Relaxed structures: Fm-3m Co2FeAl(110) on Pnma YScO3(001)

2 cells of Co2FeAl(110) on 1 of YScO3(001), with [001] along [100]; the film is strained by +1.3% and −1.2% in the plane and −0.1% along its normal. The learned potential PET-MAD placed the film on the substrate, for up to three pairs of terminations. DFT then relaxed up to 6 Å on each side of the interface, with the rest of the substrate held and the rest of the film rigid, and the same atoms of each slab alone.

The interface (12 Al, 24 Co, 12 Fe, 42 O, 14 Sc and 14 Y atoms), relaxed in r2SCAN+rVV10:
118
Lattice="5.7148 0 0 0 7.8883 0 0 0 43.2" pbc="T T F"
O 2.092 0.181 6.736
O 2.09 3.762 6.733
O 0.326 5.915 7.002
Y 3.076 1.974 7.473
Sc 0.224 3.983 7.517
Y 2.609 5.918 7.504
Sc 0.224 7.848 7.522
O 5.346 1.972 7.769
O 4.062 4.486 8.589
O 4.067 7.343 8.591
O 1.082 4.363 9.28
O 1.086 7.458 9.279
O 2.532 1.971 9.547
Y 5.357 5.912 10.058
Sc 2.9 3.961 10.224
Sc 2.902 7.87 10.225
Y 0.382 1.973 10.335
O 3.196 5.916 10.926
O 4.611 0.572 11.264
O 4.612 3.376 11.264
O 1.756 0.532 11.897
O 1.756 3.413 11.897
O 0.326 5.916 12.22
Y 3.221 1.972 12.819
Sc 0 0 12.922
Sc 0 3.944 12.922
Y 2.494 5.916 13.024
O 5.389 1.972 13.624
O 3.959 4.476 13.947
O 3.959 7.357 13.947
O 1.102 4.476 14.605
O 1.102 7.357 14.605
O 2.531 1.972 14.928
Y 5.351 5.916 15.528
Sc 2.857 0 15.63
Sc 2.857 3.944 15.63
Y 0.364 1.972 15.733
O 3.183 5.916 16.332
O 4.613 0.532 16.656
O 4.613 3.413 16.656
O 1.756 0.532 17.314
O 1.756 3.413 17.314
O 0.326 5.916 17.637
Y 3.221 1.972 18.236
Sc 0 0 18.339
Sc 0 3.944 18.339
Y 2.494 5.916 18.441
O 5.389 1.972 19.041
O 3.959 4.476 19.364
O 3.959 7.357 19.364
O 1.123 4.484 20.003
O 1.123 7.349 20.003
O 2.531 1.972 20.358
Y 5.345 5.916 20.936
Sc 2.854 0.021 21.042
Sc 2.854 3.923 21.042
Y 0.364 1.972 21.148
O 3.164 5.916 21.703
O 4.691 0.408 21.947
O 4.69 3.535 21.948
O 1.707 0.509 22.756
O 1.707 3.435 22.757
O 0.309 5.916 23.147
Sc 5.588 0.012 23.694
Sc 5.587 3.932 23.694
Y 2.511 5.916 23.748
Y 3.024 1.972 23.914
O 5.253 1.971 24.276
O 3.745 4.258 24.535
O 3.744 7.575 24.531
Co 5.331 1.964 26.312
Fe 3.827 3.953 26.442
Fe 3.828 7.861 26.439
Co 5.329 5.907 26.529
Co 2.405 1.963 26.648
Al 1.044 3.932 26.603
Al 1.043 7.882 26.602
Co 2.407 5.908 26.671
Fe 0.982 1.962 28.525
Al 3.902 1.963 28.482
Co 2.463 3.933 28.543
Co 5.277 3.931 28.494
Al 3.887 5.907 28.541
Co 2.463 7.881 28.542
Co 5.276 7.882 28.494
Fe 0.999 5.907 28.553
Co 2.437 1.963 30.502
Co 5.281 1.963 30.511
Al 1.003 3.931 30.51
Fe 3.864 3.931 30.517
Co 2.439 5.907 30.527
Co 5.288 5.907 30.526
Al 1.003 7.882 30.509
Fe 3.863 7.882 30.517
Fe 1.003 1.963 32.501
Al 3.86 1.963 32.501
Co 2.432 3.935 32.501
Co 5.289 3.935 32.501
Fe 1.003 5.907 32.501
Al 3.86 5.907 32.501
Co 2.432 7.879 32.501
Co 5.289 7.879 32.501
Co 2.432 1.963 34.496
Co 5.289 1.963 34.496
Al 1.003 3.935 34.496
Fe 3.86 3.935 34.496
Co 2.432 5.907 34.496
Co 5.289 5.907 34.496
Al 1.003 7.879 34.496
Fe 3.86 7.879 34.496
Fe 1.003 1.963 36.49
Al 3.86 1.963 36.49
Co 2.432 3.935 36.49
Co 5.289 3.935 36.49
Fe 1.003 5.907 36.49
Al 3.86 5.907 36.49
Co 2.432 7.879 36.49
Co 5.289 7.879 36.49

The strained slab of Fm-3m Co2FeAl(110) alone (12 Al, 24 Co and 12 Fe atoms), relaxed in r2SCAN+rVV10:
48
Lattice="5.7148 0 0 0 7.8883 0 0 0 23.04" pbc="T T F"
Al 0.975 3.935 6.492
Al 0.975 7.879 6.492
Co 2.412 1.963 6.551
Co 5.253 1.963 6.551
Fe 3.832 3.935 6.626
Co 2.412 5.907 6.551
Co 5.253 5.907 6.551
Fe 3.832 7.879 6.626
Fe 0.975 1.963 8.514
Co 2.4 3.935 8.53
Co 5.264 3.935 8.53
Fe 0.975 5.907 8.514
Co 2.4 7.879 8.53
Co 5.264 7.879 8.53
Al 3.832 1.963 8.555
Al 3.832 5.907 8.555
Co 2.4 1.963 10.526
Co 5.265 1.963 10.526
Al 0.975 3.935 10.533
Fe 3.832 3.935 10.53
Co 2.4 5.907 10.526
Co 5.265 5.907 10.526
Al 0.975 7.879 10.533
Fe 3.832 7.879 10.53
Fe 0.975 1.963 12.517
Al 3.832 1.963 12.517
Co 2.404 3.935 12.517
Co 5.261 3.935 12.517
Fe 0.975 5.907 12.517
Al 3.832 5.907 12.517
Co 2.404 7.879 12.517
Co 5.261 7.879 12.517
Co 2.404 1.963 14.511
Co 5.261 1.963 14.511
Al 0.975 3.935 14.511
Fe 3.832 3.935 14.511
Co 2.404 5.907 14.511
Co 5.261 5.907 14.511
Al 0.975 7.879 14.511
Fe 3.832 7.879 14.511
Fe 0.975 1.963 16.506
Al 3.832 1.963 16.506
Co 2.404 3.935 16.506
Co 5.261 3.935 16.506
Fe 0.975 5.907 16.506
Al 3.832 5.907 16.506
Co 2.404 7.879 16.506
Co 5.261 7.879 16.506
